Relaxed structures: Fm-3m Pd(111) on P21/m HfTe3(001)

11 cells of Pd(111) on 3 of HfTe3(001), with [2-31] along [1-10]; the film is strained by −1.1% and −2.8% in the plane and +2.1% along its normal. The learned potential PET-MAD placed the film on the substrate, for up to three pairs of terminations. DFT then relaxed up to 6 Å on each side of the interface, with the rest of the substrate held and the rest of the film rigid, and the same atoms of each slab alone.

The interface (Hf12Pd66Te36), relaxed in r2SCAN+rVV10:
114
Lattice="3.9303 5.9016 0 -7.8605 5.9016 0 0 0 44.8" pbc="T T F"
Te -2.948 3.73 7.219
Te 0.982 3.73 7.219
Te -6.874 6.796 7.189
Te -2.944 6.796 7.189
Te 0.986 6.796 7.189
Te -2.948 9.632 7.219
Hf -0.981 2.304 8.87
Hf -4.911 8.206 8.87
Hf -0.981 8.206 8.87
Te -4.912 5.257 10.027
Te -0.982 5.257 10.027
Te 2.948 5.257 10.027
Te -2.948 2.299 11.057
Te 0.983 2.299 11.057
Te -2.948 8.201 11.057
Hf -6.878 5.257 12.206
Hf -2.948 5.257 12.206
Hf 0.983 5.257 12.206
Te -0.983 0.747 13.906
Te -4.913 3.837 13.851
Te -0.983 3.837 13.851
Te -4.913 6.649 13.906
Te -0.983 6.649 13.906
Te -4.913 9.739 13.851
Te -2.948 2.324 17.245
Te 0.983 2.324 17.245
Te -2.948 8.226 17.245
Te -2.948 5.136 17.3
Te 0.983 5.136 17.3
Te -2.948 11.037 17.3
Hf -4.913 3.716 18.945
Hf -0.983 3.716 18.945
Hf -4.913 9.618 18.945
Te -0.976 0.775 20.098
Te -4.913 6.665 20.102
Te -0.979 6.655 20.091
Te -2.944 3.704 21.128
Te 0.98 3.712 21.135
Te -2.945 9.615 21.128
Hf -2.937 6.619 22.257
Hf -6.886 6.697 22.27
Hf 0.982 6.657 22.251
Te -1.014 8.142 23.849
Te -1.042 2.244 23.933
Te -4.906 5.195 23.898
Te -0.943 5.161 23.894
Te 2.981 5.177 23.879
Te -4.893 8.138 23.873
Pd -2.43 5.718 26.11
Pd 2.189 6.265 26.14
Pd -4.947 6.764 26.113
Pd -2.785 8.399 26.098
Pd -3.161 11.073 26.107
Pd 0.419 1.956 26.168
Pd -0.296 7.314 26.212
Pd -5.313 9.46 26.191
Pd -2.093 3.045 26.265
Pd -4.576 4.086 26.256
Pd 0.077 4.637 26.265
Pd -3.357 6.927 28.437
Pd -0.152 0.481 28.482
Pd -0.504 3.159 28.537
Pd -2.997 4.245 28.504
Pd 1.648 4.771 28.482
Pd -5.521 5.346 28.466
Pd -0.879 5.855 28.513
Pd 1.279 7.439 28.487
Pd -5.867 8.002 28.455
Pd -1.228 8.551 28.501
Pd -3.705 9.606 28.464
Pd -3.95 5.491 30.741
Pd -4.303 8.168 30.733
Pd -1.092 1.72 30.771
Pd -3.591 2.8 30.762
Pd 1.06 3.335 30.769
Pd -1.448 4.409 30.78
Pd 3.201 4.944 30.753
Pd 0.696 6.016 30.761
Pd -6.45 6.56 30.752
Pd -1.812 7.095 30.761
Pd -2.161 9.782 30.762
Pd 0.453 1.906 33.034
Pd -2.049 2.979 33.034
Pd -4.55 4.052 33.034
Pd 0.095 4.588 33.034
Pd -2.406 5.661 33.034
Pd 2.239 6.198 33.034
Pd -4.907 6.734 33.034
Pd -0.262 7.271 33.034
Pd -2.763 8.344 33.034
Pd -5.264 9.417 33.034
Pd -3.12 11.026 33.034
Pd -0.141 0.47 35.307
Pd -0.499 3.153 35.307
Pd -3 4.226 35.307
Pd 1.645 4.763 35.307
Pd -5.501 5.299 35.307
Pd -0.856 5.836 35.307
Pd -3.357 6.909 35.307
Pd 1.288 7.445 35.307
Pd -5.858 7.982 35.307
Pd -1.213 8.518 35.307
Pd -3.714 9.591 35.307
Pd -1.094 1.714 37.608
Pd -3.595 2.787 37.608
Pd 1.05 3.324 37.608
Pd -1.451 4.396 37.608
Pd 3.193 4.933 37.608
Pd -3.953 5.47 37.608
Pd 0.692 6.006 37.608
Pd -6.454 6.543 37.608
Pd -1.809 7.079 37.608
Pd -4.31 8.152 37.608
Pd -2.166 9.762 37.608

The strained slab of Fm-3m Pd(111) alone (Pd66), relaxed in r2SCAN+rVV10:
66
Lattice="3.9303 5.9016 0 -7.8605 5.9016 0 0 0 25.6" pbc="T T F"
Pd 0.446 1.953 7.095
Pd -2.054 3.027 7.095
Pd -4.556 4.099 7.096
Pd 0.089 4.636 7.095
Pd -2.412 5.71 7.095
Pd 2.233 6.246 7.097
Pd -4.913 6.781 7.095
Pd -0.269 7.32 7.097
Pd -2.771 8.392 7.097
Pd -5.27 9.464 7.092
Pd -3.127 11.075 7.095
Pd -0.149 0.492 9.396
Pd -0.506 3.174 9.395
Pd -3.008 4.247 9.395
Pd 1.637 4.784 9.395
Pd -5.509 5.32 9.396
Pd -0.864 5.856 9.396
Pd -3.366 6.928 9.397
Pd 1.28 7.466 9.397
Pd -5.866 8.004 9.395
Pd -1.223 8.538 9.397
Pd -3.724 9.613 9.396
Pd -1.098 1.711 11.666
Pd -3.601 2.783 11.666
Pd 1.045 3.322 11.665
Pd -1.457 4.393 11.665
Pd 3.189 4.93 11.665
Pd -3.958 5.465 11.665
Pd 0.688 6.003 11.666
Pd -6.458 6.54 11.665
Pd -1.814 7.075 11.666
Pd -4.315 8.149 11.665
Pd -2.172 9.758 11.665
Pd 0.456 1.865 13.934
Pd -2.045 2.938 13.934
Pd -4.546 4.011 13.934
Pd 0.098 4.547 13.934
Pd -2.403 5.62 13.934
Pd 2.242 6.157 13.934
Pd -4.904 6.693 13.934
Pd -0.259 7.23 13.934
Pd -2.76 8.303 13.934
Pd -5.261 9.376 13.934
Pd -3.117 10.985 13.934
Pd -0.138 0.429 16.207
Pd -0.496 3.112 16.207
Pd -2.997 4.185 16.207
Pd 1.648 4.721 16.207
Pd -5.498 5.258 16.207
Pd -0.853 5.795 16.207
Pd -3.354 6.867 16.207
Pd 1.291 7.404 16.207
Pd -5.855 7.941 16.207
Pd -1.21 8.477 16.207
Pd -3.711 9.55 16.207
Pd -1.091 1.673 18.508
Pd -3.592 2.746 18.508
Pd 1.053 3.282 18.508
Pd -1.448 4.355 18.508
Pd 3.196 4.892 18.508
Pd -3.949 5.428 18.508
Pd 0.695 5.965 18.508
Pd -6.45 6.501 18.508
Pd -1.806 7.038 18.508
Pd -4.307 8.111 18.508
Pd -2.163 9.72 18.508
